Relaxed structures from a DFT study of an extra O atom in amorphous Ta50N32O18

They can include metastable forms, forms that only their symmetry keeps from distorting, and reference structures, such as a clean host or a free molecule. Many lattices were held, and may come from another functional. Learned potentials proposed many of the starting structures, and made any amorphous part.

A cell of the glass with one added O atom (36 N, 21 O and 56 Ta atoms), relaxed in r2SCAN:
113
Lattice="10.8129 0.0609 -0.1128 0.0621 11.2094 0.1189 -0.1143 0.1203 11.2082" pbc="T T T"
Ta 2.312 3.644 0.112
Ta 7.212 8.284 0.225
N 3.65 8.837 0.301
Ta 7.661 2.611 0.425
N 9.136 5.991 0.376
O 10.303 9.036 0.601
Ta 9.606 11.059 0.566
N 3.658 5.387 0.75
Ta 1.656 9.222 0.709
O 9.74 1.965 0.824
Ta 10.26 4.111 0.841
Ta 4.954 1.914 1.031
Ta 4.699 7.306 1.134
O 6.446 10.079 1.104
O 0.712 10.958 1.251
Ta 2.156 0.958 1.418
N 6.034 3.703 1.459
Ta 1.864 6.175 1.471
Ta 4.319 10.385 1.53
Ta 7.293 5.43 1.661
Ta 10.003 7.486 1.825
O 8.245 8.459 1.926
N 3.119 2.737 2.048
N 8.59 3.785 2.2
Ta 7.047 0.328 2.304
N 1.196 7.939 2.415
N 10.761 5.541 2.489
O 9.199 11.207 2.498
Ta 4.35 4.288 2.788
N 5.362 6.186 2.833
Ta 9.695 2.029 2.943
O 1.041 1.65 3.043
Ta 1.244 3.782 3.044
N 4.59 8.8 3.003
Ta 6.913 2.868 3.213
Ta 6.66 7.883 3.221
N 3.334 11.198 3.21
N 2.68 5.479 3.446
N 7.958 6.189 3.471
Ta 2.414 9.245 3.489
O 7.007 9.904 3.719
O 10.046 7.961 3.792
Ta 9.375 4.609 4.067
Ta 2.898 1.761 4.163
Ta 0.939 6.616 4.238
Ta 3.913 7.178 4.217
Ta 5.115 10.822 4.254
N 6.592 1.209 4.593
Ta 6.154 5.429 4.647
O 1.09 10.07 4.646
O 9.928 1.351 4.847
N 0.609 4.673 5.069
N 7.434 3.824 5.171
Ta 8.722 7.131 5.163
Ta 2.882 4.54 5.441
N 4.228 0.869 5.612
O 1.67 1.196 5.617
Ta 5.389 2.881 5.59
Ta 7.717 9.624 5.569
Ta 0.334 2.787 5.861
Ta 0.514 8.72 5.855
Ta 8.449 2.239 5.979
N 4.461 6.021 6.036
N 5.747 9.859 6.121
N 9.405 8.862 6.269
Ta 5.929 7.706 6.403
Ta 3.734 9.933 6.649
O 8.225 11.317 6.639
Ta 6.093 0.66 6.696
Ta 7.807 5.04 6.943
Ta 0.085 5.752 6.872
Ta 2.973 1.946 6.989
Ta 2.978 7.026 7.13
N 1.933 8.902 7.232
O 0.013 11.137 7.729
N 5.06 2.364 7.791
Ta 4.839 4.602 7.799
N 0.853 2.346 7.867
N 4.498 8.479 7.887
N 6.374 6.1 7.973
Ta 9.071 7.732 7.971
N 3.1 0.131 8.127
O 8.872 1.853 8.076
Ta 1.87 4.145 8.275
N 9.361 5.652 8.389
Ta 9.218 10.986 8.445
Ta 9.919 3.556 8.462
N 1.433 6.253 8.476
O 6.844 0.44 8.615
Ta 7.029 2.637 8.74
Ta 0.945 8.293 8.953
O 9.944 9.281 9.002
Ta 1.319 0.701 9.093
Ta 5.458 7.319 9.273
Ta 3.917 2.041 9.607
N 3.485 4.205 9.569
O 7.739 7.575 9.626
Ta 3.738 9.71 9.61
O 10.177 0.568 9.913
Ta 7.641 5.459 9.873
Ta 2.99 6.282 9.943
N 1.656 10.004 9.924
O 5.781 9.255 10.022
N 8.55 3.61 10.081
N 0.473 4.003 10.12
Ta -0.062 6.014 10.3
Ta 6.494 0.25 10.58
O 8.172 10.217 10.619
N 4.461 0.345 10.68
N 2.006 1.723 10.67
Ta 5.112 4.567 10.797
N 1.385 7.434 10.857
N 6.186 6.447 11.197

A cell of the glass after its guest was taken out (36 N, 20 O and 56 Ta atoms), relaxed in r2SCAN:
112
Lattice="10.8129 0.0609 -0.1128 0.0621 11.2094 0.1189 -0.1143 0.1203 11.2082" pbc="T T T"
N 6.317 6.304 0.008
Ta 2.315 3.629 0.114
Ta 7.153 8.302 0.21
N 3.601 8.818 0.324
N 9.128 5.958 0.373
Ta 7.674 2.525 0.452
O 10.282 9.032 0.589
Ta 9.585 11.063 0.556
Ta 1.613 9.246 0.69
Ta 10.244 4.091 0.823
N 3.655 5.389 0.752
O 9.721 1.937 0.85
Ta 4.94 1.91 1.044
Ta 4.72 7.32 1.146
O 6.416 10.078 1.119
O 0.682 10.977 1.253
Ta 2.147 0.957 1.445
Ta 1.834 6.15 1.43
N 6.052 3.661 1.486
Ta 4.28 10.391 1.518
Ta 7.298 5.384 1.688
Ta 9.959 7.477 1.793
O 8.205 8.47 1.911
N 3.129 2.736 2.045
N 8.59 3.757 2.261
N 1.2 7.91 2.365
Ta 7.038 0.176 2.481
N 10.761 5.525 2.473
O 9.155 11.139 2.503
Ta 4.349 4.287 2.823
N 5.338 6.205 2.853
N 4.562 8.751 2.908
Ta 9.703 2.023 2.986
O 1.074 1.663 3.082
Ta 1.243 3.783 3.052
Ta 6.899 2.796 3.246
Ta 6.634 7.967 3.225
N 3.312 11.139 3.239
N 2.673 5.497 3.448
N 7.969 6.231 3.433
Ta 2.312 9.256 3.487
O 10.037 7.958 3.729
Ta 3.022 1.786 4.139
Ta 9.377 4.633 4.087
Ta 0.927 6.633 4.214
Ta 3.888 7.21 4.24
Ta 5.009 10.379 4.317
N 6.698 0.538 4.435
Ta 6.195 5.483 4.63
O 0.995 10.086 4.608
O 10.009 1.377 4.872
N 7.472 3.847 5.138
N 0.623 4.697 5.069
Ta 8.699 7.204 5.129
Ta 2.888 4.56 5.448
N 4.326 0.847 5.549
Ta 7.7 9.811 5.469
O 1.755 1.209 5.595
Ta 5.553 3.043 5.707
Ta 0.413 2.801 5.866
Ta 0.492 8.728 5.857
Ta 8.561 2.324 5.995
N 4.484 6.075 6.024
N 9.367 8.912 6.185
N 5.817 9.866 6.256
Ta 5.955 7.753 6.4
O 8.228 0.244 6.476
Ta 6.133 0.668 6.642
Ta 3.73 9.93 6.708
Ta 7.805 5.081 6.943
Ta 0.063 5.791 6.864
Ta 3.048 1.955 6.954
Ta 2.971 7.027 7.143
N 1.92 8.927 7.23
O 0.025 11.167 7.704
N 5.068 2.382 7.813
Ta 4.854 4.626 7.805
N 0.869 2.358 7.868
Ta 9.034 7.779 7.924
N 4.466 8.454 7.893
N 6.373 6.125 7.98
N 3.142 0.161 8.146
O 8.863 1.891 8.123
Ta 1.879 4.155 8.266
N 9.348 5.69 8.392
Ta 9.226 11.021 8.401
Ta 9.901 3.585 8.464
N 1.417 6.256 8.475
O 6.846 0.438 8.58
Ta 7.009 2.648 8.767
Ta 0.927 8.305 8.944
O 9.921 9.303 8.969
Ta 1.334 0.721 9.09
Ta 5.446 7.32 9.288
Ta 3.919 2.034 9.599
N 3.487 4.209 9.576
O 7.738 7.593 9.629
Ta 3.721 9.696 9.633
O 10.169 0.56 9.904
Ta 7.646 5.474 9.879
Ta 2.971 6.294 9.949
N 1.635 10.013 9.908
O 5.757 9.28 9.999
N 8.552 3.616 10.129
N 0.474 4.002 10.109
Ta 10.73 6.075 10.169
Ta 6.497 0.274 10.567
O 8.142 10.217 10.639
N 4.464 0.369 10.722
N 1.995 1.72 10.682
Ta 5.111 4.551 10.827
N 1.349 7.438 10.847

A cell of the glass with one added O atom (36 N, 21 O and 56 Ta atoms), relaxed in r2SCAN:
113
Lattice="11.3117 -0.0504 -0.1958 -0.054 11.1777 -0.075 -0.2001 -0.0748 10.9276" pbc="T T T"
O 3.868 0.527 0.101
N 8.045 3.368 0.074
N 6.994 6.179 0.303
N 1.437 6.546 0.313
Ta 9.745 2.17 0.515
O 0.508 9.28 0.471
Ta 3.807 4.518 0.564
Ta 10.874 7.233 0.683
Ta 9.926 10.07 0.65
N 5.558 3.836 0.921
Ta 8.96 5.117 0.982
N 4.301 6.562 1.041
O 0.382 2.466 1.141
Ta 0.471 4.487 1.124
Ta 7.601 7.969 1.2
O 8.07 1.1 1.3
N 2.923 9.057 1.437
Ta 6.638 10.612 1.426
Ta 7.075 2.804 1.825
Ta 3.684 11.04 1.9
O 10.373 0.507 1.988
N 2.424 4.308 1.966
Ta 2.453 6.696 2.114
Ta 4.811 8.476 2.127
N 8.445 9.748 2.146
O 5.485 1.096 2.204
N 9.331 6.901 2.207
Ta 5.725 5.54 2.322
Ta 1.076 9.124 2.55
O 1.757 0.096 2.602
N 7.65 4.659 2.747
Ta 0.435 1.796 3.097
N 6.607 7.35 3.084
Ta 9.771 8.618 3.295
Ta 8.787 0.496 3.36
Ta 9.443 3.61 3.437
N 0.208 3.807 3.555
Ta 3.445 4.404 3.634
Ta -0.019 5.96 3.835
N 7.757 2.227 3.851
N 2.123 5.954 4.022
Ta 6.864 9.293 4.012
O 3.937 0.095 4.097
Ta 8.239 6.26 4.106
N 0.09 9.83 4.214
Ta 5.914 1.174 4.317
N 4.808 8.684 4.29
O 4.522 2.795 4.361
O 1.913 1.772 4.508
Ta 6.453 3.901 4.463
Ta 2.87 7.909 4.604
N 8.767 10.023 4.58
Ta 1.917 10.742 4.725
Ta 5.466 6.694 5.032
N 9.971 7.188 4.997
Ta 10.376 11.087 5.329
O 2.497 3.897 5.482
Ta 0.457 2.904 5.648
Ta 8.618 2.309 5.837
Ta 0.342 8.363 5.815
Ta 4.649 10.178 5.798
N 7.278 7.02 5.967
Ta 1.742 5.677 6.138
N 3.606 6.642 6.149
Ta 8.675 8.647 6.131
N 6.633 9.595 6.129
Ta 3.315 2.025 6.162
N 5.527 4.78 6.152
N 5.275 0.97 6.326
Ta 10.345 5.443 6.419
O 0.845 10.374 6.497
N 10.54 1.644 6.564
O 9.062 10.64 6.917
Ta 7.511 5.173 7.023
Ta 7.187 0.246 7.136
Ta 5.693 2.874 7.137
N 0.587 4.218 7.235
O 9.073 3.812 7.294
N 0.51 7.008 7.447
Ta 3.398 8.338 7.532
Ta 4.369 5.5 7.738
Ta 6.147 8.301 7.692
N 3.653 3.314 7.796
Ta 2.235 0.119 7.891
N 9.186 6.168 7.963
N 8.243 8.512 8.203
Ta 10.161 0.641 8.43
Ta 10.367 8.004 8.421
N 6.258 6.243 8.534
Ta 1.727 3.04 8.58
O 10.724 9.882 8.588
Ta 7.888 2.531 8.711
O 0.822 1.206 8.843
O 8.073 0.41 9.024
N 2.479 9.723 8.982
N 5.875 2.477 9.197
Ta 9.914 4.577 9.246
Ta 1.204 6.048 9.182
N 3.033 7.052 9.278
Ta 4.064 1.705 9.418
N 9.827 2.486 9.401
Ta 8.073 6.79 9.562
Ta 4.517 10.055 9.642
O 4.442 5.039 9.745
Ta 7.5 9.688 9.747
Ta 6.419 4.435 9.925
N 0.572 4.27 9.979
Ta 4.986 7.155 10.146
O 2.805 2.934 10.35
Ta 2.112 8.483 10.433
O 6.08 10.996 10.441
O 10.184 0.36 10.498
N 9.053 8.323 10.648

A cell of the glass after its guest was taken out (36 N, 20 O and 56 Ta atoms), relaxed in r2SCAN:
112
Lattice="11.3117 -0.0504 -0.1958 -0.054 11.1777 -0.075 -0.2001 -0.0748 10.9276" pbc="T T T"
O 3.859 0.541 0.119
N 8.026 3.372 0.076
N 6.977 6.179 0.288
N 1.425 6.534 0.341
Ta 9.736 2.169 0.514
Ta 3.786 4.538 0.543
O 0.489 9.295 0.492
Ta 10.87 7.242 0.706
Ta 9.898 10.072 0.665
N 5.527 3.841 0.915
Ta 8.946 5.122 0.987
N 4.292 6.553 1.039
O 0.375 2.462 1.125
Ta 0.464 4.488 1.135
Ta 7.584 7.97 1.19
O 8.068 1.104 1.309
N 2.903 9.039 1.448
Ta 6.638 10.618 1.416
Ta 7.055 2.806 1.82
N 2.415 4.31 1.948
Ta 3.69 11.03 1.921
O 10.377 0.509 2
Ta 2.446 6.685 2.133
Ta 4.801 8.469 2.124
O 5.48 1.098 2.213
N 9.295 6.913 2.184
N 8.432 9.744 2.157
Ta 5.707 5.543 2.336
O 1.758 0.1 2.637
Ta 1.067 9.112 2.563
N 7.636 4.659 2.739
Ta 0.46 1.807 3.084
N 6.602 7.344 3.084
Ta 9.769 8.603 3.296
Ta 8.793 0.488 3.374
Ta 9.443 3.613 3.429
N 0.197 3.818 3.518
Ta 3.491 4.361 3.615
N 7.769 2.224 3.842
Ta 0.027 5.931 3.859
Ta 6.868 9.292 4.007
O 3.931 0.108 4.116
N 2.193 5.91 4.062
Ta 8.251 6.251 4.102
N 0.095 9.809 4.233
Ta 5.929 1.177 4.328
N 4.816 8.692 4.298
O 4.513 2.817 4.417
O 1.979 1.957 4.454
Ta 6.47 3.891 4.461
Ta 2.883 7.911 4.613
N 8.78 10.012 4.588
Ta 1.92 10.739 4.736
Ta 5.471 6.688 5.041
N 9.998 7.175 4.989
Ta 10.39 11.079 5.338
Ta 0.426 2.873 5.625
Ta 8.622 2.311 5.84
Ta 0.369 8.34 5.833
Ta 4.666 10.182 5.814
N 7.288 7.012 5.959
Ta 3.301 2.044 6.132
N 5.549 4.761 6.141
Ta 1.775 5.628 6.112
Ta 8.682 8.63 6.129
N 6.647 9.589 6.125
N 3.629 6.691 6.181
N 5.291 0.958 6.327
Ta 10.362 5.449 6.438
O 0.85 10.352 6.512
N 10.527 1.634 6.572
O 9.09 10.621 6.931
Ta 7.516 5.17 7.024
Ta 7.231 0.236 7.118
Ta 5.722 2.843 7.123
N 0.581 4.198 7.17
O 9.08 3.813 7.302
N 0.536 7.001 7.483
Ta 3.383 8.355 7.556
N 3.685 3.317 7.747
Ta 4.306 5.371 7.667
Ta 6.151 8.303 7.694
Ta 2.252 0.153 7.876
N 9.192 6.172 7.971
N 8.241 8.508 8.199
Ta 10.177 0.641 8.442
Ta 10.364 8.015 8.43
Ta 1.752 3.073 8.516
N 6.247 6.246 8.518
O 10.741 9.883 8.604
Ta 7.886 2.536 8.72
O 0.824 1.228 8.825
O 8.07 0.408 9.02
N 2.459 9.753 8.98
N 5.874 2.466 9.196
Ta 9.912 4.574 9.245
Ta 1.185 6.05 9.218
N 2.985 7.096 9.306
Ta 4.072 1.697 9.446
N 9.819 2.48 9.411
Ta 8.062 6.785 9.558
O 4.41 5.059 9.7
Ta 7.488 9.691 9.74
Ta 4.495 10.046 9.677
Ta 6.4 4.446 9.905
N 0.564 4.264 9.97
Ta 4.954 7.154 10.117
O 2.806 2.962 10.303
Ta 2.075 8.53 10.436
O 6.07 11.009 10.436
O 10.175 0.355 10.508
N 9.049 8.324 10.638

A cell of the glass after its guest was taken out (36 N, 20 O and 56 Ta atoms), relaxed in r2SCAN:
112
Lattice="11.3117 -0.0504 -0.1958 -0.054 11.1777 -0.075 -0.2001 -0.0748 10.9276" pbc="T T T"
N 8.012 3.354 0.06
O 3.695 0.384 0.29
N 6.969 6.177 0.301
N 1.431 6.545 0.324
Ta 9.707 2.175 0.512
Ta 3.797 4.554 0.522
O 0.497 9.319 0.514
Ta 9.88 10.068 0.65
Ta 10.862 7.231 0.682
N 5.526 3.821 0.908
Ta 8.935 5.135 0.978
N 4.286 6.548 1.029
O 0.374 2.442 1.083
Ta 0.459 4.469 1.107
Ta 7.573 7.989 1.172
O 8.051 1.101 1.307
Ta 6.634 10.632 1.39
N 2.872 8.956 1.503
Ta 7.056 2.804 1.826
N 2.41 4.279 1.887
O 10.363 0.496 1.986
Ta 2.438 6.675 2.119
N 9.245 6.942 2.135
Ta 4.796 8.433 2.149
N 8.427 9.751 2.139
Ta 3.666 10.932 2.072
O 5.451 1.071 2.255
Ta 5.722 5.553 2.313
Ta 1.038 9.095 2.593
O 1.712 0.045 2.675
N 7.638 4.655 2.725
Ta 0.45 1.786 3.022
N 6.615 7.356 3.083
Ta 9.763 8.588 3.292
Ta 8.799 0.48 3.379
Ta 9.45 3.614 3.398
N 0.2 3.808 3.473
Ta 3.543 4.329 3.545
N 7.785 2.224 3.838
Ta 0.088 5.875 3.92
N 2.22 5.862 4.018
Ta 6.856 9.306 4.007
Ta 8.289 6.254 4.088
O 3.9 0.109 4.205
Ta 5.944 1.189 4.344
N 4.805 8.676 4.326
N 0.09 9.79 4.276
O 1.945 1.901 4.391
O 4.55 2.821 4.398
Ta 6.491 3.908 4.456
Ta 2.857 7.856 4.639
N 8.775 10.003 4.587
Ta 1.898 10.703 4.821
Ta 5.499 6.683 5.041
N 10.047 7.16 4.995
Ta 10.38 11.062 5.37
Ta 0.376 2.832 5.559
Ta 8.603 2.331 5.845
Ta 4.672 10.179 5.825
N 7.329 7.011 5.949
Ta 0.371 8.346 5.89
Ta 3.243 2.092 6
Ta 2.081 5.183 6.018
Ta 8.676 8.636 6.133
N 6.646 9.588 6.128
N 5.637 4.816 6.156
N 3.595 6.664 6.168
N 5.269 0.986 6.336
Ta 10.523 5.528 6.502
N 10.506 1.637 6.565
O 0.84 10.357 6.586
Ta 7.58 5.173 7.031
O 9.074 10.634 6.951
Ta 7.221 0.268 7.102
Ta 5.652 2.904 7.105
N 0.632 4.172 7.171
N 3.453 3.718 7.286
O 9.112 3.817 7.307
Ta 3.316 8.359 7.545
N 0.491 7.196 7.617
Ta 4.418 5.588 7.706
Ta 6.141 8.281 7.664
Ta 2.38 0.199 7.923
N 9.227 6.193 7.992
N 8.196 8.539 8.204
Ta 10.206 0.685 8.44
Ta 1.845 3.098 8.444
N 6.282 6.239 8.525
Ta 10.278 8.103 8.539
O 10.751 9.935 8.628
Ta 7.871 2.562 8.711
O 0.87 1.233 8.781
O 8.001 0.443 9.014
N 2.469 9.707 8.987
N 5.801 2.523 9.142
Ta 1.169 6.067 9.205
Ta 9.94 4.579 9.251
N 2.999 7.057 9.262
N 9.814 2.489 9.402
Ta 8.031 6.796 9.559
O 4.436 5.059 9.697
Ta 7.37 9.738 9.712
Ta 4.231 1.493 9.807
Ta 4.465 9.915 9.762
Ta 6.403 4.443 9.911
N 0.609 4.241 9.97
Ta 4.955 7.157 10.146
O 2.977 2.956 10.155
O 5.946 0.008 10.513
O 10.124 0.361 10.5
Ta 2.057 8.49 10.475
N 9.059 8.343 10.593

A cell of the glass with one added O atom (36 N, 21 O and 56 Ta atoms), relaxed in r2SCAN:
113
Lattice="11.033 0.027 0.0699 0.0277 11.1666 0.1442 0.0723 0.1456 11.45" pbc="T T T"
Ta 6.123 3.763 0.308
N 5.364 5.724 0.343
Ta 8.195 1.693 0.408
Ta 5.366 0.474 0.543
N 4.635 2.426 0.612
N 1.895 1.554 0.732
O 8.382 6.317 0.729
Ta 5.833 8.718 0.695
N 10.947 5.168 0.883
O 4.043 7.967 0.917
Ta 9.03 4.321 1.028
Ta 0.06 9.552 1.07
N 9.124 10.944 1.132
N 10.026 2.479 1.166
N 1.944 6.958 1.215
N 3.619 10.643 1.545
Ta 0.934 3.273 1.605
Ta 3.663 5.988 1.762
N 2.812 4.137 1.891
Ta 6.812 5.97 1.922
O 10.228 7.839 1.875
N 6.947 8.243 2.24
Ta 2.626 8.729 2.192
Ta 1.81 0.357 2.395
Ta 7.452 10.35 2.417
N 5.857 4.074 2.493
Ta 9.826 0.86 2.601
Ta 0.591 6.231 2.596
Ta 4.202 2.763 2.74
Ta 7.311 2.65 2.897
N 8.424 4.778 2.914
N 0.085 10.366 2.978
N 5.177 6.464 3.232
N 0.489 4.344 3.345
Ta 4.735 10.973 3.338
N 5.875 1.474 3.541
O 4.192 8.914 3.58
Ta 9.964 8.809 3.767
O 8.95 2.177 4.002
Ta 2.45 4.353 4.126
Ta 6.416 7.937 4.209
N 10.489 6.792 4.266
N 6.59 10.086 4.317
Ta 3.528 7.021 4.432
Ta 5.41 4.764 4.477
Ta 10.901 2.764 4.576
Ta 8.742 5.824 4.557
O 8.33 7.924 4.684
Ta 2.659 1.477 4.893
Ta 8.357 0.201 5.021
O 6.89 3.46 4.997
Ta 0.499 10.778 4.96
O 6.847 6.092 5.277
N 4.249 0.167 5.37
Ta 0.885 7.756 5.413
Ta 3.183 9.529 5.404
Ta 5.557 1.874 5.539
N 9.59 4.397 5.626
N 1.633 3.181 5.67
N 3.736 5.291 5.671
N 4.916 8.233 5.855
Ta 8.445 2.777 6.302
Ta 5.868 10.151 6.315
N 1.54 0.657 6.641
Ta 9.707 9.412 6.698
Ta 3.401 3.551 6.95
Ta 0.154 4.11 6.898
N 2.469 8.22 6.876
N 7.756 9.915 6.87
Ta 10.483 1.045 7.01
N 0.498 6.282 6.95
O 5.408 3.284 7.085
Ta 2.506 6.093 7.286
O 8.882 7.575 7.344
Ta 3.594 0.487 7.455
N 5.721 0.557 7.627
Ta 1.398 9.862 7.56
Ta 4.393 8.234 7.94
Ta 7.817 0.372 8.049
N 7.677 2.566 8.2
N 1.825 4.218 8.214
Ta 10.582 7.38 8.412
Ta 7.391 8.47 8.52
Ta 1.544 2.061 8.565
N 3.638 2.289 8.795
N 5.844 7.064 8.793
Ta 5.734 2.237 8.899
O 10.289 4.781 8.868
N 10.7 1.238 9.086
Ta 9.513 2.953 9.07
N 3.149 6.892 9.067
O 2.231 11.155 9.095
O 0.852 8.754 9.234
Ta 10.339 10.346 9.394
Ta 5.451 10.458 9.596
O 9.135 7.058 9.743
O 5.626 4.056 9.783
Ta 4.679 5.868 9.825
Ta 0.921 4.468 10.097
O 0.657 6.602 10.101
O 3.716 9.295 10.087
N 6.828 0.873 10.16
N 6.812 8.888 10.426
O 2.942 4.667 10.54
Ta 3.085 2.701 10.837
O 8.116 3.725 10.838
Ta 2.263 7.945 10.788
Ta 8.078 10.459 10.934
O 0.605 10.843 10.929
Ta 0.157 1.701 10.972
O 9.766 9.088 11.068
Ta 2.691 10.791 11.16
Ta 10.155 7.118 11.414
